Relaxed surfaces of Ni6Te8GaBr3 (P-3m1)

Miller indices refer to the conventional cell with roughly a = 7.8 Å, c = 17.3 Å. A slab's termination, or an adsorbate's site, needn't be the most stable one. Unless it was free, the lattice is the bulk crystal's, which may come from another functional.

A (0001) slab (6 Br, 2 Ga, 12 Ni and 16 Te atoms, net moment 3.3 μB), relaxed in r2SCAN+rVV10:
36
Lattice="7.7918 0 0 -3.8959 6.7479 0 0 0 28.5233" pbc="T T F"
Br 0 2.247 7.113
Br -1.95 5.625 7.113
Br 1.95 5.625 7.113
Ga 0 4.499 7.578
Te 1.959 1.131 10.265
Te 5.833 1.131 10.265
Te 0 4.499 10.338
Te 3.896 4.486 10.265
Ni 0 0 11.531
Ni 3.896 0.02 11.556
Ni 1.965 3.364 11.556
Ni 5.827 3.364 11.556
Te 0 2.237 12.922
Te 3.896 2.249 12.893
Te -1.959 5.629 12.922
Te 1.959 5.629 12.922
Ni 0 0 14.262
Ni 3.896 0 14.262
Ni -1.948 3.374 14.262
Ni 1.948 3.374 14.262
Te 1.937 1.118 15.601
Te 5.855 1.118 15.601
Te 0 4.499 15.63
Te 3.896 4.511 15.601
Ni 0 0 16.992
Ni -1.931 3.384 16.967
Ni 1.931 3.384 16.967
Ni 0 6.728 16.967
Te 3.896 2.249 18.185
Te 0 2.262 18.258
Te -1.937 5.617 18.258
Te 1.937 5.617 18.258
Ga 3.896 2.249 20.945
Br 1.946 1.123 21.41
Br 5.846 1.123 21.41
Br 3.896 4.501 21.41
